Relaxed structures: Fr2TaOCl5

Films of Fr2TaOCl5 with (100) faces were cut to different thicknesses. Each has the bulk's composition, and bare surfaces. Indices refer to the conventional cell of the ordered crystal (I4mm). The in-plane lattice was held at the bulk's, and all atoms relaxed.

The (100) surface of Fr2TaOCl5 (I4mm), 3.5 Å film, relaxed in HSE06:
9
Lattice="11.2401 0 0 0 7.3088 0 0 0 16.3783" pbc="T T F"
Cl 8.407 1.949 6.489
Cl 8.407 5.36 6.489
Fr 6.015 0 8.189
Fr 10.867 0 8.189
O 6.476 3.654 8.189
Ta 8.202 3.654 8.189
Cl 10.845 3.654 8.189
Cl 8.407 1.949 9.889
Cl 8.407 5.36 9.889

The (100) surface of Fr2TaOCl5 (I4mm), 3.5 Å film, relaxed in PBEsol:
9
Lattice="10.9318 0 0 0 7.0887 0 0 0 16.3783" pbc="T T F"
Cl 8.182 1.85 6.493
Cl 8.182 5.239 6.493
Fr 5.813 0 8.189
Fr 10.597 0 8.189
O 6.234 3.544 8.189
Ta 7.979 3.544 8.189
Cl 10.597 3.544 8.189
Cl 8.182 1.85 9.885
Cl 8.182 5.239 9.885

The (100) surface of Fr2TaOCl5 (I4mm), 3.5 Å film, relaxed in r2SCAN:
9
Lattice="11.0854 0 0 0 7.1954 0 0 0 16.3783" pbc="T T F"
Cl 8.292 1.894 6.486
Cl 8.292 5.301 6.486
Fr 5.865 0 8.189
Fr 10.771 0 8.189
O 6.353 3.598 8.189
Ta 8.088 3.598 8.189
Cl 10.739 3.598 8.189
Cl 8.292 1.894 9.892
Cl 8.292 5.301 9.892

The (100) surface of Fr2TaOCl5 (I4mm), 7.1 Å film, relaxed in HSE06:
18
Lattice="11.2401 0 0 0 7.3088 0 0 0 19.9232" pbc="T T F"
Cl 8.305 1.942 6.653
Cl 8.305 5.366 6.653
Cl 10.828 3.654 8.19
Fr 5.783 0 8.328
Fr 11.086 0 8.302
Ta 8.198 3.654 8.3
O 6.481 3.654 8.517
Cl 2.903 1.682 9.871
Cl 2.903 5.627 9.871
Cl 8.523 1.972 10.052
Cl 8.523 5.336 10.052
O 0.861 0 11.407
Ta 2.578 0 11.624
Fr 0.163 3.654 11.596
Fr 5.466 3.654 11.621
Cl 5.208 0 11.733
Cl 2.685 1.712 13.27
Cl 2.685 5.597 13.27

The (100) surface of Fr2TaOCl5 (I4mm), 7.1 Å film, relaxed in PBEsol:
18
Lattice="10.9318 0 0 0 7.0887 0 0 0 19.9232" pbc="T T F"
Cl 8.103 1.837 6.668
Cl 8.103 5.252 6.668
Cl 10.581 3.544 8.223
Ta 7.974 3.544 8.301
Fr 5.612 0 8.352
Fr 10.79 0 8.359
O 6.236 3.544 8.504
Cl 2.809 1.67 9.867
Cl 2.809 5.419 9.867
Cl 8.275 1.874 10.057
Cl 8.275 5.214 10.057
O 0.77 0 11.419
Ta 2.508 0 11.622
Fr 0.146 3.544 11.571
Fr 5.324 3.544 11.564
Cl 5.115 0 11.7
Cl 2.637 1.708 13.255
Cl 2.637 5.381 13.255

The (100) surface of Fr2TaOCl5 (I4mm), 7.1 Å film, relaxed in r2SCAN:
18
Lattice="11.0854 0 0 0 7.1954 0 0 0 19.9232" pbc="T T F"
Cl 8.214 1.887 6.626
Cl 8.214 5.309 6.626
Cl 10.721 3.598 8.2
Fr 5.669 0 8.304
Fr 10.961 0 8.313
Ta 8.086 3.598 8.272
O 6.358 3.598 8.468
Cl 2.839 1.687 9.892
Cl 2.839 5.509 9.892
Cl 8.381 1.911 10.031
Cl 8.381 5.284 10.031
O 0.815 0 11.455
Fr 0.126 3.598 11.619
Fr 5.418 3.598 11.61
Ta 2.543 0 11.651
Cl 5.179 0 11.723
Cl 2.672 1.711 13.297
Cl 2.672 5.484 13.297

The (100) surface of Fr2TaOCl5 (I4mm), 10.6 Å film, relaxed in HSE06:
27
Lattice="11.2401 0 0 0 7.3088 0 0 0 23.468" pbc="T T F"
Cl 8.327 1.942 6.478
Cl 8.327 5.366 6.478
Ta 8.187 3.654 8.125
Cl 10.825 3.654 8.137
Fr 5.797 0 8.259
Fr 11.044 0 8.252
O 6.468 3.654 8.316
Cl 8.477 1.957 9.865
Cl 8.477 5.351 9.865
Cl 2.825 1.686 10.026
Cl 2.825 5.623 10.026
O 0.861 0 11.734
Ta 2.591 0 11.734
Cl 5.239 0 11.734
Fr 5.695 3.654 11.734
Fr 11.215 3.654 11.734
Cl 2.825 1.686 13.442
Cl 2.825 5.623 13.442
Cl 8.477 1.957 13.603
Cl 8.477 5.351 13.603
Fr 5.797 0 15.209
Fr 11.044 0 15.216
O 6.468 3.654 15.152
Ta 8.187 3.654 15.343
Cl 10.825 3.654 15.331
Cl 8.327 1.942 16.99
Cl 8.327 5.366 16.99

The (100) surface of Fr2TaOCl5 (I4mm), 10.6 Å film, relaxed in PBEsol:
27
Lattice="10.9318 0 0 0 7.0887 0 0 0 23.468" pbc="T T F"
Cl 8.118 1.839 6.559
Cl 8.118 5.25 6.559
Ta 7.966 3.544 8.196
Cl 10.581 3.544 8.225
Fr 5.622 0 8.332
Fr 10.752 0 8.333
O 6.228 3.544 8.381
Cl 8.235 1.86 9.937
Cl 8.235 5.229 9.937
Cl 2.751 1.679 10.034
Cl 2.751 5.409 10.034
O 0.773 0 11.734
Ta 2.521 0 11.734
Cl 5.148 0 11.734
Fr 5.531 3.544 11.734
Fr 10.898 3.544 11.734
Cl 2.751 1.679 13.434
Cl 2.751 5.409 13.434
Cl 8.235 1.86 13.531
Cl 8.235 5.229 13.531
Fr 5.622 0 15.136
Fr 10.752 0 15.135
O 6.228 3.544 15.087
Cl 10.581 3.544 15.243
Ta 7.966 3.544 15.272
Cl 8.118 1.839 16.909
Cl 8.118 5.25 16.909

The (100) surface of Fr2TaOCl5 (I4mm), 10.6 Å film, relaxed in r2SCAN:
27
Lattice="11.0854 0 0 0 7.1954 0 0 0 23.468" pbc="T T F"
Cl 8.227 1.887 6.504
Cl 8.227 5.308 6.504
Ta 8.075 3.598 8.154
Cl 10.72 3.598 8.167
Fr 5.68 0 8.263
Fr 10.923 0 8.278
O 6.346 3.598 8.333
Cl 8.346 1.899 9.897
Cl 8.346 5.297 9.897
Cl 2.782 1.692 10.028
Cl 2.782 5.504 10.028
O 0.819 0 11.734
Ta 2.557 0 11.734
Cl 5.205 0 11.734
Fr 5.605 3.598 11.734
Fr 11.06 3.598 11.734
Cl 2.782 1.692 13.44
Cl 2.782 5.504 13.44
Cl 8.346 1.899 13.571
Cl 8.346 5.297 13.571
O 6.346 3.598 15.135
Fr 5.68 0 15.205
Fr 10.923 0 15.19
Ta 8.075 3.598 15.314
Cl 10.72 3.598 15.301
Cl 8.227 1.887 16.964
Cl 8.227 5.308 16.964

The (100) surface of Fr2TaOCl5 (I4mm), 14.2 Å film, relaxed in HSE06:
36
Lattice="11.2401 0 0 0 7.3088 0 0 0 27.0128" pbc="T T F"
Cl 8.33 1.946 6.459
Cl 8.33 5.363 6.459
Ta 8.199 3.654 8.112
Cl 10.828 3.654 8.103
Fr 5.814 0 8.191
Fr 11.058 0 8.174
O 6.48 3.654 8.314
Cl 2.899 1.687 9.806
Cl 2.899 5.621 9.806
Cl 8.485 1.957 9.854
Cl 8.485 5.352 9.854
O 0.854 0 11.387
Ta 2.58 0 11.505
Fr 5.628 3.654 11.585
Cl 5.226 0 11.663
Fr 11.188 3.654 11.679
Cl 2.72 1.696 13.203
Cl 2.72 5.613 13.203
Cl 8.34 1.958 13.81
Cl 8.34 5.35 13.81
Fr 5.568 0 15.334
Fr 0.008 0 15.428
Cl 10.846 3.654 15.35
Ta 8.2 3.654 15.508
O 6.474 3.654 15.626
Cl 2.865 1.698 17.159
Cl 8.519 1.967 17.207
Cl 8.519 5.342 17.207
Cl 2.865 5.611 17.159
O 0.86 0 18.699
Fr 0.194 3.654 18.822
Fr 5.438 3.654 18.839
Ta 2.579 0 18.901
Cl 5.208 0 18.91
Cl 2.71 1.708 20.553
Cl 2.71 5.6 20.553

The (100) surface of Fr2TaOCl5 (I4mm), 14.2 Å film, relaxed in PBEsol:
36
Lattice="10.9318 0 0 0 7.0887 0 0 0 27.0128" pbc="T T F"
Cl 8.104 1.84 6.617
Cl 8.104 5.248 6.617
Fr 5.62 0 8.342
Ta 7.968 3.544 8.259
Cl 10.574 3.544 8.253
Fr 10.768 0 8.357
O 6.232 3.544 8.471
Cl 2.794 1.678 9.925
Cl 2.794 5.41 9.925
Cl 8.252 1.859 9.997
Cl 8.252 5.229 9.997
O 0.766 0 11.548
Ta 2.512 0 11.628
Cl 5.137 0 11.735
Fr 5.485 3.544 11.676
Fr 10.904 3.544 11.736
Cl 2.685 1.691 13.31
Cl 2.685 5.398 13.31
Cl 8.15 1.853 13.703
Cl 8.15 5.235 13.703
Fr 0.019 0 15.336
Fr 5.438 0 15.277
Cl 10.603 3.544 15.278
Ta 7.978 3.544 15.385
O 6.232 3.544 15.465
Cl 2.786 1.685 17.016
Cl 2.786 5.404 17.016
Cl 8.26 1.866 17.088
Cl 8.26 5.223 17.088
O 0.766 0 18.542
Fr 0.154 3.544 18.671
Fr 5.302 3.544 18.656
Ta 2.502 0 18.754
Cl 5.108 0 18.76
Cl 2.638 1.704 20.396
Cl 2.638 5.385 20.396

The (100) surface of Fr2TaOCl5 (I4mm), 14.2 Å film, relaxed in r2SCAN:
36
Lattice="11.0854 0 0 0 7.1954 0 0 0 27.0128" pbc="T T F"
Cl 8.227 1.889 6.533
Cl 8.227 5.307 6.533
Fr 5.682 0 8.249
Ta 8.078 3.598 8.185
Cl 10.715 3.598 8.186
Fr 10.929 0 8.275
O 6.348 3.598 8.37
Cl 2.814 1.687 9.91
Cl 8.349 1.9 9.931
Cl 8.349 5.296 9.931
Cl 2.814 5.508 9.91
O 0.812 0 11.568
Ta 2.549 0 11.624
Cl 5.202 0 11.706
Fr 5.555 3.598 11.671
Fr 11.062 3.598 11.715
Cl 2.731 1.7 13.316
Cl 2.731 5.496 13.316
Cl 8.273 1.898 13.696
Cl 8.273 5.297 13.696
Fr 0.012 0 15.342
Fr 5.519 0 15.297
Cl 10.744 3.598 15.307
O 6.355 3.598 15.445
Ta 8.092 3.598 15.389
Cl 2.807 1.698 17.082
Cl 8.357 1.91 17.102
Cl 8.357 5.285 17.102
Cl 2.807 5.497 17.082
O 0.805 0 18.643
Fr 5.386 3.598 18.738
Ta 2.535 0 18.828
Cl 5.172 0 18.827
Fr 0.139 3.598 18.764
Cl 2.684 1.709 20.48
Cl 2.684 5.486 20.48
